Relaxed structures from a DFT study of Co(CH2CHCH2)(CO) adsorbed on Co/Si-terminated CoSi(100) precovered with 12.8 Si per nm²

They can include metastable forms and reference structures, such as a clean host or a free molecule. Learned potentials proposed many of the starting structures, and made any amorphous part.

A slab (C4Co49H5OSi63), relaxed in rev-vdW-DF2 with the first 48 atoms held:
122
Lattice="12.4992 0 0 -3.1248 9.3744 0 0 0 27.5" pbc="T T F"
Co 0 2.219 6
Co 6.25 2.219 6
Co 3.125 5.344 6
Co 9.374 5.344 6
Co 0 8.469 6
Co 6.25 8.469 6
Si 0.983 0 6.055
Si 7.232 0 6.055
Si 4.107 3.125 6.055
Si 10.357 3.125 6.055
Si 0.983 6.25 6.055
Si 7.232 6.25 6.055
Si 4.687 0.58 6.874
Si 10.937 0.58 6.874
Co 2.468 1.562 6.929
Co 8.718 1.562 6.929
Si 1.562 3.704 6.874
Si 7.812 3.704 6.874
Co -0.657 4.687 6.929
Co 5.593 4.687 6.929
Si -1.562 6.829 6.874
Si 4.687 6.829 6.874
Co 2.468 7.812 6.929
Co 8.718 7.812 6.929
Co 4.687 2.468 8.21
Co 10.937 2.468 8.21
Co 1.562 5.593 8.21
Co 7.812 5.593 8.21
Co -1.562 8.718 8.21
Co 4.687 8.718 8.21
Si 0.58 1.562 8.264
Si 6.829 1.562 8.264
Si 3.704 4.687 8.264
Si 9.954 4.687 8.264
Si 0.58 7.812 8.264
Si 6.829 7.812 8.264
Co 5.344 0 9.138
Co 11.594 0 9.138
Si 3.125 0.983 9.084
Si 9.374 0.983 9.084
Co 2.219 3.125 9.138
Co 8.469 3.125 9.138
Si 0 4.107 9.084
Si 6.25 4.107 9.084
Co -0.906 6.25 9.138
Co 5.344 6.25 9.138
Si 3.125 7.232 9.084
Si 9.374 7.232 9.084
Si 7.237 0.015 10.448
Co 0.041 2.222 10.412
Co 6.24 2.234 10.425
Co 3.138 5.329 10.42
Co 9.374 5.361 10.441
Co -0.004 8.465 10.427
Co 6.279 8.465 10.406
Si 0.985 0.004 10.495
Si 4.102 3.119 10.52
Si 10.367 3.15 10.459
Si 0.984 6.24 10.48
Si 7.23 6.245 10.51
Si 4.675 0.56 11.306
Si 10.961 0.581 11.264
Co 8.718 1.58 11.286
Si 1.596 3.685 11.312
Si 7.803 3.693 11.309
Co -0.664 4.719 11.34
Si -1.577 6.816 11.319
Si 4.707 6.823 11.271
Co 2.474 7.801 11.293
Co 2.461 1.545 11.417
Co 5.583 4.684 11.399
Co 8.707 7.803 11.404
Co 10.984 2.479 12.524
Co 4.719 8.73 12.52
Co 1.578 5.567 12.606
Co -1.564 8.628 12.63
Co 4.717 2.4 12.662
Co 7.819 5.505 12.667
Si 6.871 1.546 12.78
Si 0.601 1.555 12.808
Si 3.71 4.693 12.79
Si 10.004 4.699 12.82
Si 0.623 7.758 12.767
Si 6.821 7.815 12.782
Si 9.426 0.938 13.376
Si 0.039 4.054 13.443
Si 3.193 7.183 13.395
Co 8.521 3.046 13.523
Co 5.345 6.25 13.543
Co 2.283 9.285 13.476
Co 8.436 9.356 13.523
Si 3.209 0.853 13.64
Si 6.266 4.022 13.628
Co 2.315 3.077 13.711
Si 9.356 7.167 13.656
Co -0.908 6.344 13.866
Si -1.185 8.563 14.937
Si 4.599 2.894 15.043
Si 8.014 5.758 15.042
Si 5.97 0.946 15.473
Si 8.33 1.713 15.511
Si 0.821 2.825 15.455
Si 2.301 8.047 15.534
Si 0.006 0.535 15.564
Si 9.286 3.85 15.59
Si -0.922 4.601 15.58
Si 4.059 6.338 15.556
Si 6.231 7.12 15.597
Si 7.08 9.359 15.552
Si 2.831 4.297 15.836
Si 0.319 6.751 15.944
Co 0.881 4.452 17.047
H -1.354 7.016 17.819
C -0.257 7.077 17.754
H 2.434 6.471 17.983
C 0.389 3.162 18.13
H 0.051 8.069 18.132
C 1.782 5.727 18.453
C 0.396 5.936 18.494
O 0.066 2.334 18.875
H 2.264 5.11 19.213
H -0.184 5.453 19.286

A slab (C4Co49H5OSi63), relaxed in rev-vdW-DF2 with the first 48 atoms held:
122
Lattice="12.4992 0 0 -3.1248 9.3744 0 0 0 27.5" pbc="T T F"
Co 0 2.219 6
Co 6.25 2.219 6
Co 3.125 5.344 6
Co 9.374 5.344 6
Co 0 8.469 6
Co 6.25 8.469 6
Si 0.983 0 6.055
Si 7.232 0 6.055
Si 4.107 3.125 6.055
Si 10.357 3.125 6.055
Si 0.983 6.25 6.055
Si 7.232 6.25 6.055
Si 4.687 0.58 6.874
Si 10.937 0.58 6.874
Co 2.468 1.562 6.929
Co 8.718 1.562 6.929
Si 1.562 3.704 6.874
Si 7.812 3.704 6.874
Co -0.657 4.687 6.929
Co 5.593 4.687 6.929
Si -1.562 6.829 6.874
Si 4.687 6.829 6.874
Co 2.468 7.812 6.929
Co 8.718 7.812 6.929
Co 4.687 2.468 8.21
Co 10.937 2.468 8.21
Co 1.562 5.593 8.21
Co 7.812 5.593 8.21
Co -1.562 8.718 8.21
Co 4.687 8.718 8.21
Si 0.58 1.562 8.264
Si 6.829 1.562 8.264
Si 3.704 4.687 8.264
Si 9.954 4.687 8.264
Si 0.58 7.812 8.264
Si 6.829 7.812 8.264
Co 5.344 0 9.138
Co 11.594 0 9.138
Si 3.125 0.983 9.084
Si 9.374 0.983 9.084
Co 2.219 3.125 9.138
Co 8.469 3.125 9.138
Si 0 4.107 9.084
Si 6.25 4.107 9.084
Co -0.906 6.25 9.138
Co 5.344 6.25 9.138
Si 3.125 7.232 9.084
Si 9.374 7.232 9.084
Co 0.027 2.212 10.402
Co 6.245 2.212 10.423
Si 10.362 3.134 10.445
Co 3.175 5.357 10.415
Co 9.37 5.357 10.413
Co 6.244 8.449 10.444
Co 0.003 8.482 10.436
Si 4.111 3.139 10.487
Si 0.998 6.278 10.451
Si 7.222 6.25 10.505
Si -2.143 9.372 10.5
Si 4.107 9.353 10.511
Si 4.668 0.563 11.321
Si 10.953 0.572 11.28
Co 8.723 1.532 11.322
Si 1.586 3.702 11.258
Si 7.804 3.675 11.288
Co -0.654 4.703 11.279
Si -1.57 6.818 11.295
Si 4.725 6.837 11.34
Co 2.451 1.561 11.395
Co 5.579 4.689 11.425
Co 2.484 7.838 11.357
Co 8.704 7.814 11.387
Co 10.971 2.481 12.519
Co 1.601 5.585 12.505
Co 4.668 2.394 12.611
Co 7.847 5.506 12.601
Co -1.547 8.636 12.644
Si 6.849 1.58 12.719
Si 9.995 4.672 12.748
Si 0.571 1.572 12.768
Si 3.729 4.663 12.803
Si 0.619 7.819 12.801
Si 6.842 7.82 12.787
Co 4.682 8.705 12.792
Si 0.046 4.059 13.377
Si 3.121 7.099 13.447
Si 9.475 0.953 13.453
Co 2.182 3.116 13.539
Co 8.54 3.053 13.489
Co -0.864 6.163 13.503
Co 11.618 0.008 13.578
Si 3.089 0.933 13.644
Si 9.412 7.157 13.592
Si 6.318 3.97 13.652
Co 5.314 0.119 13.798
Co 5.498 6.194 13.832
Si 7.734 6.009 14.881
Si 5.101 2.258 14.953
Si -1.435 8.947 15.008
Si 4.077 9.37 15.106
Si 9.107 4.113 15.453
Si -1.039 4.852 15.516
Si 3.834 6.05 15.51
Si 2.06 7.814 15.549
Si 10.368 0.1 15.624
Si 8.607 1.836 15.594
Si 0.843 3.17 15.582
Si 3.15 3.694 15.56
Si -0.208 7.024 15.567
Si -0.012 0.951 15.667
Si 6.038 7.392 15.981
Co 3.896 7.911 16.907
H 6.256 5.511 17.669
C 6.311 6.61 17.749
C 3.433 9.366 17.771
H 7.285 6.893 18.172
H 3.792 5.511 18.269
O 6.223 0.939 18.353
C 5.141 7.19 18.481
C 3.892 6.562 18.552
H 5.345 8.055 19.119
H 3.137 6.928 19.249

A slab (Co48Si63), relaxed in rev-vdW-DF2 with the first 48 atoms held:
111
Lattice="12.4992 0 0 -3.1248 9.3744 0 0 0 27.5" pbc="T T F"
Co 0 2.219 6
Co 6.25 2.219 6
Co 3.125 5.344 6
Co 9.374 5.344 6
Co 0 8.469 6
Co 6.25 8.469 6
Si 0.983 0 6.055
Si 7.232 0 6.055
Si 4.107 3.125 6.055
Si 10.357 3.125 6.055
Si 0.983 6.25 6.055
Si 7.232 6.25 6.055
Si 4.687 0.58 6.874
Si 10.937 0.58 6.874
Co 2.468 1.562 6.929
Co 8.718 1.562 6.929
Si 1.562 3.704 6.874
Si 7.812 3.704 6.874
Co -0.657 4.687 6.929
Co 5.593 4.687 6.929
Si -1.562 6.829 6.874
Si 4.687 6.829 6.874
Co 2.468 7.812 6.929
Co 8.718 7.812 6.929
Co 4.687 2.468 8.21
Co 10.937 2.468 8.21
Co 1.562 5.593 8.21
Co 7.812 5.593 8.21
Co -1.562 8.718 8.21
Co 4.687 8.718 8.21
Si 0.58 1.562 8.264
Si 6.829 1.562 8.264
Si 3.704 4.687 8.264
Si 9.954 4.687 8.264
Si 0.58 7.812 8.264
Si 6.829 7.812 8.264
Co 5.344 0 9.138
Co 11.594 0 9.138
Si 3.125 0.983 9.084
Si 9.374 0.983 9.084
Co 2.219 3.125 9.138
Co 8.469 3.125 9.138
Si 0 4.107 9.084
Si 6.25 4.107 9.084
Co -0.906 6.25 9.138
Co 5.344 6.25 9.138
Si 3.125 7.232 9.084
Si 9.374 7.232 9.084
Co 0.03 2.212 10.414
Co 6.236 2.231 10.429
Co 3.155 5.336 10.414
Co 9.361 5.356 10.429
Co -0.014 8.48 10.429
Co 6.28 8.461 10.414
Si 7.238 0.009 10.454
Si 4.104 3.118 10.523
Si 10.363 3.134 10.454
Si 7.229 6.243 10.523
Si 0.988 6.259 10.454
Si -2.146 9.368 10.523
Si 4.673 0.566 11.312
Si 10.963 0.569 11.28
Co 8.715 1.57 11.292
Si 1.588 3.694 11.28
Si 7.798 3.69 11.312
Co -0.659 4.695 11.292
Si -1.576 6.815 11.312
Si 4.713 6.819 11.28
Co 2.466 7.82 11.292
Co 2.457 1.552 11.424
Co 5.582 4.677 11.425
Co 8.707 7.802 11.424
Co 10.971 2.469 12.537
Co 1.597 5.594 12.537
Co 4.721 8.719 12.537
Co 4.689 2.375 12.694
Co 7.814 5.5 12.694
Co -1.56 8.625 12.694
Si 6.864 1.534 12.777
Si 0.583 1.552 12.81
Si 3.707 4.677 12.81
Si 9.988 4.659 12.776
Si 0.614 7.784 12.776
Si 6.832 7.802 12.81
Si 9.432 0.92 13.382
Si 0.057 4.044 13.382
Si 3.182 7.169 13.382
Co 8.536 3.021 13.526
Co -0.839 6.146 13.526
Co 2.286 9.27 13.526
Co 2.199 3.122 13.582
Co 5.324 6.247 13.583
Co 8.449 9.371 13.582
Si 3.178 0.895 13.655
Si 6.303 4.02 13.656
Si 9.427 7.144 13.655
Si 4.91 2.728 15.073
Si 8.035 5.852 15.072
Si -1.339 8.978 15.072
Si 8.425 1.709 15.531
Si -0.95 4.834 15.531
Si 2.175 7.959 15.531
Si 6.15 0.791 15.553
Si -0.093 0.852 15.638
Si 0.838 3.095 15.559
Si 9.274 3.915 15.555
Si 3.032 3.977 15.637
Si 3.963 6.22 15.56
Si -0.1 7.04 15.554
Si 6.158 7.102 15.638
Si 7.088 9.344 15.56
